Crystal record: CsRbLiGaH6 (P3m1)

This crystal was built from Rb2LiAlH6 (P-3m1; itself a constructed crystal) by replacing 50% of the Rb by Cs in an ordered pattern, then replacing Al by Ga.

r2SCAN: meta-GGA DFT (our DFT code), gave the structure
HSE06: hybrid DFT (our DFT code), at the r2SCAN geometry
PBEsol: plane-wave DFT (our DFT code), relaxed for itself

Computing times, on virtual CPUs of a shared AMD EPYC server
Method | k-points | One run
r2SCAN (our DFT code) | 5×5×6 | 41 s on 1 CPU
PBEsol (our DFT code) | 5×5×6 | 20 s on 1 CPU
r2SCAN+SOC (our DFT code) | 5×5×6 | 55 s on 1 CPU
mBEEF (VASP) | 5×5×6 | not given
HSE06 (our DFT code) | 3×3×3 | 30 s on 1 CPU
DD-r2SCANH (VASP) | 3×3×3 | not given
RPA@r2SCAN (VASP) | n/a | not given
One run is the wall time to compute the 10-atom cell from scratch, at fixed geometry with those k-points, plus any analysis of its bands, orbitals and charges, which differs between methods. One run of DD-r2SCANH (VASP) leaves out the run for its permittivity. The RPA's time for a cell covers about twenty starts of its program, on the primitive cell and several k-meshes, which count as one run.

data_CsRbLiGaH6
_symmetry_space_group_name_H-M 'P3m1'
_symmetry_Int_Tables_number 156
_cell_length_a 6.034
_cell_length_b 6.034
_cell_length_c 4.874
_cell_angle_alpha 90
_cell_angle_beta 90
_cell_angle_gamma 120
loop_
_atom_site_label
_atom_site_fract_x
_atom_site_fract_y
_atom_site_fract_z
H1 0.1358 0.2716 0.7215
H2 0.2715 0.1358 0.2843
Li1 0 0 0.0036
Ga1 0 0 0.5043
Cs1 0.3333 0.6667 0.2432
Rb1 0.6667 0.3333 0.7314

Property | r2SCAN | HSE06 | PBEsol
Band gap (eV) | 1.91 | 2.43 | 1.29
Formation energy (eV/atom) | −0.253 | n/a | −0.218
Volume per atom (Å³) | 15.37 | n/a | 14.73
Mean static permittivity | 8.3 | n/a | 9.0
Bulk modulus (GPa) | n/a | n/a | 20
Harmonic-mean electron mass (m_e) | 0.421 | n/a | 0.405

In r2SCAN the gap is indirect; the valence edge is mainly H s; the conduction edge is mainly Ga s, Cs s and Rb s. The hybrid DD-r2SCANH in the program VASP disagrees on the band gap, giving 3.68 eV. The cohesive energies that follow leave out zero-point motion and spin-orbit coupling. Auxiliary-field quantum Monte Carlo (AFQMC, in our DFT code with VASP) gives a cohesive energy of 2.25 ± 0.06 eV/atom at the r2SCAN geometry, while PBEsol gives 2.24, r2SCAN gives 2.24, Hartree-Fock gives 1.54 and the RPA on Hartree-Fock's orbitals gives 2.09.

At 0 K, r2SCAN finds no imaginary vibration at the zone centre. The RPA's numerical error is about 5 meV per atom in a crystal with a clear gap and 15 in one without, or at times three times that, so it doesn't resolve smaller differences. In RPA@r2SCAN (VASP), at the r2SCAN geometry, this crystal's formation energy from the elements is −0.229 eV/atom.